Relaxed structures: Fm-3m VN(100) on Fm-3m TiN(100)

1 cell of VN(100) on 1 of TiN(100), with [01-1] along [011]; the film is strained by +3.2% and +3.2% in the plane and −1.5% along its normal. The learned potential PET-MAD placed the film on the substrate, for up to three pairs of terminations. DFT then relaxed up to 6 Å on each side of the interface, with the rest of the substrate held and the rest of the film rigid, and the same atoms of each slab alone.

The strained slab of Fm-3m VN(100) alone (6 N and 6 V atoms), relaxed in r2SCAN+rVV10:
12
Lattice="2.9929 0 0 0 2.9929 0 0 0 24" pbc="T T F"
N 2.867 0.002 6.901
V 1.439 1.501 7.117
N 1.258 1.494 9.001
V 2.693 2.988 8.958
V 1.504 1.497 11.025
N 2.902 2.992 10.992
N 1.237 1.495 12.988
V 2.733 2.991 12.988
N 2.744 0.004 15.001
V 1.248 1.5 15.072
V 2.739 0.002 16.866
N 1.246 1.501 17.083
